Relaxed structures from a DFT study of the aqueous equilibrium [Ru(H2O)6]³⁺ + NO2⁻ ⇌ [Ru(NO2)(H2O)5]²⁺ + H2O; ligand, in any protonation state: nitrite

They can include metastable forms and fragments. Learned potentials proposed many of the starting structures.

A dissolved species (10 H, 1 N, 7 O and 1 Ru atoms, charge +2, doublet), relaxed in B3LYP-D4 in a continuum of water:
19
pbc="F F F"
Ru -0.057 0.043 -0.019
O -0.83 -0.284 2.67
N -1.235 0.161 1.593
O -2.353 0.669 1.488
O 0.19 2.06 -0.062
O -1.69 0.225 -1.219
O -0.287 -1.976 -0.07
O 1.223 -0.043 -1.751
O 1.561 -0.134 1.192
H 0.935 2.389 -0.599
H 0.778 -0.309 -2.574
H -0.399 -2.47 0.763
H 1.36 -0.456 2.093
H -1.585 0.662 -2.084
H 0.347 -2.469 -0.624
H 0.179 2.566 0.771
H -2.468 0.61 -0.77
H 2.347 -0.604 0.858
H 1.985 -0.641 -1.659

A dissolved species (10 H, 1 N, 7 O and 1 Ru atoms, charge +2, doublet), relaxed in B3LYP-D4 in a continuum of water:
19
pbc="F F F"
Ru 0.012 -0.05 -0.042
O -0.055 1.403 -2.456
N -0.48 0.366 -1.938
O -1.199 -0.416 -2.563
O -1.897 0.258 0.588
O -0.41 -2.014 -0.352
O 1.934 -0.425 -0.584
O 0.595 -0.48 1.991
O 0.437 1.913 0.253
H -1.022 -2.192 -1.092
H 2.587 -0.45 0.14
H 0.611 2.408 -0.573
H 0.213 0.125 2.65
H -2.016 0.361 1.55
H -0.674 -2.564 0.409
H -2.455 0.925 0.148
H 0.363 -1.375 2.294
H 1.121 2.146 0.907
H 2.334 0.061 -1.328

A dissolved species (10 H, 1 N, 7 O and 1 Ru atoms, charge +2, doublet), relaxed in B3LYP-D4 in a continuum of water:
19
pbc="F F F"
Ru 0.045 0.026 0.025
O 0.118 -1.207 2.559
N 0.836 -0.93 1.595
O 2.032 -1.226 1.581
O 1.894 0.653 -0.537
O 0.26 -1.614 -1.156
O -0.157 1.725 1.119
O -1.795 -0.612 0.594
O -0.831 1.102 -1.628
H 2.055 0.823 -1.484
H 2.63 0.114 -0.188
H -0.215 -1.601 -2.008
H 0.165 -2.508 -0.779
H -0.752 2.407 0.756
H -0.32 1.669 2.079
H -1.86 -0.868 1.536
H -2.573 -0.074 0.36
H -0.183 1.568 -2.184
H -1.35 0.552 -2.24

A dissolved species (10 H, 1 N, 7 O and 1 Ru atoms, charge +2, doublet), relaxed in B3LYP-D4 in a continuum of water:
19
pbc="F F F"
Ru 0.034 0.055 -0.012
O 0.992 2.256 1.462
N 0.208 1.308 1.536
O -0.469 1.111 2.549
O -1.832 -0.433 0.618
O 0.833 -1.46 1.081
O -0.732 1.526 -1.188
O 1.906 0.542 -0.64
O -0.196 -1.275 -1.692
H -1.996 -0.272 1.568
H -2.192 -1.307 0.382
H 0.676 -1.496 2.042
H 0.707 -2.36 0.727
H -1.266 2.239 -0.791
H -1.185 1.235 -2.001
H 2.239 1.407 -0.33
H 2.109 0.455 -1.589
H 0.587 -1.34 -2.267
H -0.422 -2.191 -1.454

A dissolved species (10 H, 1 N, 7 O and 1 Ru atoms, charge +2, doublet), relaxed in B3LYP-D4 in a continuum of water:
19
pbc="F F F"
Ru 0.009 0.047 0.003
O 0.766 2.371 1.398
N 0.184 1.295 1.553
O -0.295 0.973 2.642
O -1.845 -0.489 0.632
O 0.845 -1.469 1.068
O -0.83 1.517 -1.122
O 1.863 0.562 -0.652
O -0.163 -1.262 -1.71
H -2.029 -0.388 1.586
H -2.19 -1.355 0.346
H 0.76 -1.474 2.04
H 0.669 -2.374 0.75
H -0.799 1.399 -2.089
H -0.604 2.446 -0.928
H 2.196 1.444 -0.398
H 2.059 0.424 -1.596
H 0.452 -2.016 -1.696
H -1.047 -1.651 -1.827

A dissolved species (10 H, 1 N, 7 O and 1 Ru atoms, charge +2, doublet), relaxed in B3LYP-D4 in a continuum of water:
19
pbc="F F F"
Ru -0.046 -0.035 0.043
O 1.357 1.833 1.63
N 0.298 1.201 1.586
O -0.555 1.322 2.467
O -1.869 -0.502 0.815
O 0.735 -1.6 1.083
O -0.893 1.458 -1.047
O 1.798 0.408 -0.679
O -0.438 -1.313 -1.64
H -2.628 -0.59 0.21
H -2.131 0.061 1.571
H 0.963 -2.391 0.559
H 1.454 -1.454 1.725
H -1 1.279 -2
H -0.573 2.373 -0.951
H 2.219 1.153 -0.202
H 1.913 0.537 -1.638
H 0.359 -1.634 -2.095
H -0.963 -2.107 -1.437

A dissolved species with 12 outer waters (34 H, 1 N, 19 O and 1 Ru atoms, charge +2, doublet), relaxed in B3LYP-D4 in a continuum of water:
55
pbc="F F F"
Ru 0.532 0.84 -0.135
O -0.851 0.513 2.342
N -0.431 1.365 1.552
O -0.66 2.563 1.792
O 1.807 2.419 0.047
O -0.79 1.997 -1.192
O -0.673 -0.738 -0.403
O 1.521 0.333 -1.989
O 1.935 -0.317 0.82
H 2.522 2.454 -0.655
H 0.883 0.364 -2.742
H -1.614 -0.765 -0.043
H 1.593 -0.861 1.6
H -0.832 1.715 -2.142
H -0.325 -1.667 -0.604
H 1.383 3.326 0.118
H -1.736 2.044 -0.85
H 2.36 -0.961 0.193
H 1.928 -0.571 -1.946
O -1.098 -4.672 -2.659
H -0.644 -4.706 -3.516
H -1.985 -4.337 -2.868
O 0.229 -3.137 -0.821
H 0.175 -3.598 0.057
H -0.255 -3.691 -1.48
O 0.215 -4.135 1.691
H -0.653 -4.419 2.015
H 0.396 -3.278 2.15
O -3.145 -0.642 0.421
H -3.74 -1.189 -0.114
H -3.33 0.29 0.152
O 2.587 -1.965 -1.205
H 1.811 -2.581 -1.135
H 3.359 -2.486 -1.471
O -3.388 3.193 2.134
H -2.43 3.058 2.283
H -3.512 4.154 2.152
O -0.537 0.927 -3.658
H -0.398 1.471 -4.45
H -1.193 0.258 -3.913
O -3.268 2.003 -0.291
H -3.398 2.517 0.551
H -3.941 2.321 -0.913
O 0.477 4.679 0.36
H 0.035 4.946 -0.462
H -0.172 4.114 0.827
O 3.575 2.197 -1.902
H 2.977 1.499 -2.245
H 3.559 2.902 -2.568
O 0.833 -1.681 2.741
H 0.081 -1.055 2.757
H 1.255 -1.64 3.636
O 2.01 -1.586 5.196
H 2.014 -2.452 5.636
H 2.946 -1.332 5.15
